Relaxed surfaces of PbGeO4 (Pbcn)

Miller indices refer to the conventional cell with roughly a = 4.7 Å, b = 11.9 Å, c = 4.9 Å. A slab's termination, or an adsorbate's site, needn't be the most stable one. Unless it was free, the lattice is the bulk crystal's, which may come from another functional.

A (111) slab (12 Ge, 48 O and 12 Pb atoms), relaxed in r2SCAN:
72
Lattice="6.8239 0 0 3.2783 12.3431 0 0 0 23.8387" pbc="T T F"
O 4.288 4.069 7.248
O 7.051 7.511 7.542
O 2.188 2.301 7.637
O 4.284 7.436 7.668
O 9.3 11.698 7.655
Ge 5.653 8.501 8.15
O 6.852 10.025 8.056
O 5.823 2.091 8.174
Ge 3.92 2.6 8.188
Pb 7.522 3.517 8.426
O 1.909 5.409 8.44
O 4.44 9.883 8.425
Pb 9.046 9.793 8.472
Pb 4.09 5.607 8.696
O 3.94 0.783 8.806
O 6.285 5.213 9.016
Pb 5.706 11.594 9.024
Ge 5.806 0.438 9.113
Ge 7.513 6.636 9.072
O 8.887 7.943 9.449
O 0.833 0.567 9.573
O 3.807 3.461 9.753
O 6.078 7.855 9.796
O 8.795 11.177 10.122
O 0.984 3.113 10.501
O 5.755 1.336 10.84
O 3.779 6.381 10.818
O 7.883 6.339 10.937
O 6.014 10.835 10.976
Ge 0.744 1.449 11.304
Ge 2.417 7.624 11.323
O 3.646 9.032 11.365
O 2.595 1.117 11.545
Pb 4.191 2.615 11.663
Pb 5.79 8.716 11.721
O 5.423 4.432 11.944
O 7.958 8.853 11.894
Pb 7.59 4.569 12.118
Pb 9.189 10.669 12.176
O 3.962 12.168 12.294
O 2.91 4.253 12.474
Ge 4.14 5.66 12.515
Ge 5.812 11.836 12.535
O 7.367 2.449 12.863
O 5.498 6.945 12.902
O 2.778 6.904 13.021
O 7.626 11.948 12.999
O 5.573 10.172 13.337
O 4.586 2.108 13.717
O 7.303 5.43 14.043
O 2.749 9.824 14.085
O 2.445 0.375 14.265
O 4.494 5.341 14.39
Ge 4.296 0.504 14.726
Pb 0.85 1.69 14.815
Ge 5.868 6.649 14.767
O 7.095 8.072 14.823
O 6.162 0.159 15.033
Pb 2.467 7.678 15.142
O 2.116 3.401 15.414
Pb 4.334 3.492 15.367
O 4.647 7.876 15.399
Pb 5.858 9.768 15.412
Ge 7.727 4.784 15.689
Ge 9.461 10.685 15.651
O 7.558 11.194 15.665
O 6.528 3.259 15.783
O 4.08 1.587 16.183
O 2.273 5.849 16.171
O 4.368 10.984 16.202
O 6.329 5.774 16.297
O 9.092 9.215 16.591

A (111) slab with H added as an adsorbate (12 Ge, 1 H, 48 O and 12 Pb atoms), relaxed in r2SCAN with the first 47 atoms held:
73
Lattice="6.8239 0 0 3.2783 12.3431 0 0 0 23.8387" pbc="T T F"
O 4.288 4.069 5.998
O 7.051 7.511 6.292
O 2.188 2.301 6.387
O 4.284 7.436 6.418
O 9.3 11.698 6.405
O 6.852 10.025 6.806
O 5.823 2.091 6.924
Ge 3.92 2.6 6.938
Ge 5.653 8.501 6.9
Pb 7.522 3.517 7.176
O 1.909 5.409 7.19
Pb 9.046 9.793 7.222
O 4.44 9.883 7.175
Pb 4.09 5.607 7.446
O 3.94 0.783 7.556
O 6.285 5.213 7.766
Ge 7.513 6.636 7.822
Pb 5.706 11.594 7.774
Ge 5.806 0.438 7.863
O 8.887 7.943 8.199
O 0.833 0.567 8.323
O 3.807 3.461 8.503
O 6.078 7.855 8.546
O 8.795 11.177 8.872
O 0.984 3.113 9.251
O 5.755 1.336 9.59
O 3.779 6.381 9.568
O 7.883 6.339 9.687
O 6.014 10.835 9.726
Ge 0.744 1.449 10.054
Ge 2.417 7.624 10.073
O 3.646 9.032 10.115
O 2.595 1.117 10.295
Pb 4.191 2.615 10.413
Pb 5.79 8.716 10.471
O 7.958 8.853 10.644
O 5.423 4.432 10.694
Pb 7.59 4.569 10.868
Pb 9.189 10.669 10.926
O 3.962 12.168 11.044
O 2.91 4.253 11.224
Ge 4.14 5.66 11.265
Ge 5.812 11.836 11.285
O 7.367 2.449 11.613
O 5.498 6.945 11.652
O 7.626 11.948 11.749
O 2.778 6.904 11.771
O 5.544 10.172 12.094
O 4.548 2.133 12.485
O 7.312 5.452 12.819
O 2.687 9.775 12.927
O 2.442 0.324 13.045
O 4.469 5.372 13.142
Ge 4.291 0.537 13.468
Ge 5.839 6.659 13.527
Pb 0.876 1.724 13.574
O 7.09 8.079 13.639
O 6.161 0.182 13.732
Pb 2.431 7.614 13.796
O 2.115 3.444 14.218
Pb 4.333 3.509 14.172
O 4.592 7.9 14.163
Pb 5.811 9.818 14.172
Ge 9.417 10.767 14.405
Ge 7.693 4.806 14.478
O 7.577 11.203 14.456
O 6.519 3.277 14.567
O 4.062 1.564 14.946
O 2.218 5.899 15
O 6.28 5.793 15.067
O 4.25 10.93 15.101
O 9.018 9.256 15.475
H 2.889 9.146 16.137

A (111) slab with H added as an adsorbate (12 Ge, 1 H, 48 O and 12 Pb atoms), relaxed in r2SCAN with the first 47 atoms held:
73
Lattice="6.8239 0 0 3.2783 12.3431 0 0 0 23.8387" pbc="T T F"
O 4.288 4.069 5.998
O 7.051 7.511 6.292
O 2.188 2.301 6.387
O 4.284 7.436 6.418
O 9.3 11.698 6.405
O 6.852 10.025 6.806
O 5.823 2.091 6.924
Ge 3.92 2.6 6.938
Ge 5.653 8.501 6.9
Pb 7.522 3.517 7.176
O 1.909 5.409 7.19
Pb 9.046 9.793 7.222
O 4.44 9.883 7.175
Pb 4.09 5.607 7.446
O 3.94 0.783 7.556
O 6.285 5.213 7.766
Ge 7.513 6.636 7.822
Pb 5.706 11.594 7.774
Ge 5.806 0.438 7.863
O 8.887 7.943 8.199
O 0.833 0.567 8.323
O 3.807 3.461 8.503
O 6.078 7.855 8.546
O 8.795 11.177 8.872
O 0.984 3.113 9.251
O 5.755 1.336 9.59
O 3.779 6.381 9.568
O 7.883 6.339 9.687
O 6.014 10.835 9.726
Ge 0.744 1.449 10.054
Ge 2.417 7.624 10.073
O 3.646 9.032 10.115
O 2.595 1.117 10.295
Pb 4.191 2.615 10.413
Pb 5.79 8.716 10.471
O 7.958 8.853 10.644
O 5.423 4.432 10.694
Pb 7.59 4.569 10.868
Pb 9.189 10.669 10.926
O 3.962 12.168 11.044
O 2.91 4.253 11.224
Ge 4.14 5.66 11.265
Ge 5.812 11.836 11.285
O 7.367 2.449 11.613
O 5.498 6.945 11.652
O 7.626 11.948 11.749
O 2.778 6.904 11.771
O 5.558 10.167 12.099
O 4.573 2.131 12.482
O 7.332 5.439 12.822
O 2.741 9.784 12.853
O 2.468 0.322 13.046
O 4.511 5.331 13.125
Ge 4.333 0.53 13.459
Ge 5.892 6.573 13.467
O 6.974 8.087 13.537
Pb 0.865 1.683 13.571
O 6.184 0.142 13.734
Pb 2.282 7.675 13.798
O 2.124 3.406 14.22
Pb 4.339 3.484 14.175
Pb 5.901 9.917 14.188
O 4.58 7.75 14.317
Ge 9.446 10.655 14.424
Ge 7.723 4.774 14.489
O 7.615 11.228 14.464
O 6.529 3.282 14.567
O 4.104 1.549 14.947
O 2.249 5.887 14.933
O 6.324 5.812 15.061
O 4.297 10.958 15.056
H 4.557 7.447 15.241
O 9.051 9.148 15.317

A (111) slab (12 Ge, 48 O and 12 Pb atoms), relaxed in HSE06+D4 with the first 47 atoms held:
72
Lattice="6.8239 0 0 3.2783 12.3431 0 0 0 23.8387" pbc="T T F"
O 4.288 4.069 5.998
O 7.051 7.511 6.292
O 2.188 2.301 6.387
O 4.284 7.436 6.418
O 9.3 11.698 6.405
O 6.852 10.025 6.806
O 5.823 2.091 6.924
Ge 3.92 2.6 6.938
Ge 5.653 8.501 6.9
Pb 7.522 3.517 7.176
O 1.909 5.409 7.19
Pb 9.046 9.793 7.222
O 4.44 9.883 7.175
Pb 4.09 5.607 7.446
O 3.94 0.783 7.556
O 6.285 5.213 7.766
Ge 7.513 6.636 7.822
Pb 5.706 11.594 7.774
Ge 5.806 0.438 7.863
O 8.887 7.943 8.199
O 0.833 0.567 8.323
O 3.807 3.461 8.503
O 6.078 7.855 8.546
O 8.795 11.177 8.872
O 0.984 3.113 9.251
O 5.755 1.336 9.59
O 3.779 6.381 9.568
O 7.883 6.339 9.687
O 6.014 10.835 9.726
Ge 0.744 1.449 10.054
Ge 2.417 7.624 10.073
O 3.646 9.032 10.115
O 2.595 1.117 10.295
Pb 4.191 2.615 10.413
Pb 5.79 8.716 10.471
O 7.958 8.853 10.644
O 5.423 4.432 10.694
Pb 7.59 4.569 10.868
Pb 9.189 10.669 10.926
O 3.962 12.168 11.044
O 2.91 4.253 11.224
Ge 4.14 5.66 11.265
Ge 5.812 11.836 11.285
O 7.367 2.449 11.613
O 5.498 6.945 11.652
O 7.626 11.948 11.749
O 2.778 6.904 11.771
O 5.591 10.167 12.067
O 4.581 2.093 12.425
O 7.311 5.432 12.748
O 2.763 9.832 12.791
O 2.441 0.393 13.003
O 4.508 5.315 13.128
Ge 4.302 0.489 13.455
Pb 0.852 1.694 13.529
Ge 5.872 6.652 13.501
O 7.096 8.079 13.568
O 6.178 0.167 13.777
Pb 2.477 7.677 13.864
Pb 4.336 3.47 14.043
O 2.121 3.39 14.129
O 4.649 7.875 14.104
Pb 5.874 9.75 14.115
Ge 9.479 10.685 14.349
O 6.528 3.253 14.44
Ge 7.736 4.776 14.378
O 7.566 11.174 14.362
O 2.27 5.858 14.841
O 4.1 1.603 14.884
O 4.394 10.942 14.889
O 6.357 5.768 15.001
O 9.113 9.212 15.275

A (111) slab with H added as an adsorbate (12 Ge, 1 H, 48 O and 12 Pb atoms), relaxed in HSE06+D4 with the first 47 atoms held:
73
Lattice="6.8239 0 0 3.2783 12.3431 0 0 0 23.8387" pbc="T T F"
O 4.288 4.069 5.998
O 7.051 7.511 6.292
O 2.188 2.301 6.387
O 4.284 7.436 6.418
O 9.3 11.698 6.405
O 6.852 10.025 6.806
O 5.823 2.091 6.924
Ge 3.92 2.6 6.938
Ge 5.653 8.501 6.9
Pb 7.522 3.517 7.176
O 1.909 5.409 7.19
Pb 9.046 9.793 7.222
O 4.44 9.883 7.175
Pb 4.09 5.607 7.446
O 3.94 0.783 7.556
O 6.285 5.213 7.766
Ge 7.513 6.636 7.822
Pb 5.706 11.594 7.774
Ge 5.806 0.438 7.863
O 8.887 7.943 8.199
O 0.833 0.567 8.323
O 3.807 3.461 8.503
O 6.078 7.855 8.546
O 8.795 11.177 8.872
O 0.984 3.113 9.251
O 5.755 1.336 9.59
O 3.779 6.381 9.568
O 7.883 6.339 9.687
O 6.014 10.835 9.726
Ge 0.744 1.449 10.054
Ge 2.417 7.624 10.073
O 3.646 9.032 10.115
O 2.595 1.117 10.295
Pb 4.191 2.615 10.413
Pb 5.79 8.716 10.471
O 7.958 8.853 10.644
O 5.423 4.432 10.694
Pb 7.59 4.569 10.868
Pb 9.189 10.669 10.926
O 3.962 12.168 11.044
O 2.91 4.253 11.224
Ge 4.14 5.66 11.265
Ge 5.812 11.836 11.285
O 7.367 2.449 11.613
O 5.498 6.945 11.652
O 7.626 11.948 11.749
O 2.778 6.904 11.771
O 5.568 10.171 12.082
O 4.549 2.124 12.438
O 7.318 5.449 12.766
O 2.679 9.794 12.89
O 2.442 0.358 13.033
O 4.484 5.344 13.133
Ge 4.301 0.535 13.443
Pb 0.875 1.73 13.537
Ge 5.848 6.675 13.511
O 7.105 8.083 13.632
O 6.181 0.214 13.708
Pb 2.434 7.618 13.776
Pb 4.333 3.498 14.077
O 4.588 7.906 14.107
Pb 5.824 9.815 14.147
O 2.116 3.423 14.158
Ge 7.701 4.799 14.412
Ge 9.428 10.783 14.365
O 7.597 11.221 14.419
O 6.517 3.279 14.469
O 4.094 1.612 14.894
O 2.221 5.887 14.921
O 6.305 5.788 15.014
O 4.257 10.917 15.048
O 9.041 9.258 15.421
H 2.899 9.159 16.095
